Computed properties of La2Rh3Cd (R-3m)

This crystal was modelled from La2Rh3Zn (R-3m; itself a constructed crystal) by replacing Zn by Cd.

Method
The geometry is from r2SCAN (500 eV cutoff) under symmetry constraints. Values from the hybrid HSE06, PBEsol and the machine-learned potential PET-MAD-S 1.6 follow a separate relaxation.

Computing times, on virtual CPUs of a shared Intel Xeon server
Method | k-points | One run
r2SCAN | 8×8×8 | 57 s on 1 CPU
PBEsol | 8×8×8 | 46 s on 1 CPU
r2SCAN+D3(BJ)-ATM | 8×8×8 | 55 s on 1 CPU
HSE06 | 7×7×7 | 1.7 min on 6 CPUs
PET-MAD-S 1.6 | n/a | under 1 s on 1 CPU
One run is the wall time to compute the 6-atom cell from scratch, at fixed geometry with those k-points, plus any analysis of its bands, orbitals and charges, which differs between methods.

HSE06 tends to make a metal's bands too wide and its moments too large, so a GGA is often nearer to measurement. The density of states is a broadened average over interpolated bands, and can be 20% or more from the value at the Fermi level itself.

Structure
The crystal is trigonal (R-3m). Its primitive cell in fractional coordinates:
a, b, c = 5.347, 5.347, 5.347 Å; α, β, γ = 65.54°, 65.54°, 65.54°
Cd 0 0 0
Rh 0 0 0.5
Rh 0.5 0 0
Rh 0 0.5 0
La 0.3665 0.3665 0.3665
La 0.6335 0.6335 0.6335

Stability
At 0 K, PBEsol finds no imaginary vibration at the zone centre, though PET-MAD-S 1.6 finds a vibration that is very soft or unstable.

Properties
Property | r2SCAN | HSE06 | PBEsol | PET-MAD-S 1.6
Formation energy (eV/atom) | −0.614 | −0.704 | −0.550 | −0.627
Volume per atom (Å³) | 20.18 | 20.23 | 19.46 | 20.06
Bulk modulus (GPa) | 108 | 101 | 121 | 104
Density of states at E_F (states/eV per atom) | 0.54 | 0.41 | 0.62 | n/a
Shear modulus (GPa) | 32 | 34 | 36 | 32
Debye temperature from elasticity (K) | 226 | 232 | 238 | 225
Highest phonon at Γ (cm⁻¹) | n/a | 267 | 268 | 263

It has no band gap in r2SCAN, and the states at the Fermi level are mainly Rh d and La d. It has none in HSE06 either.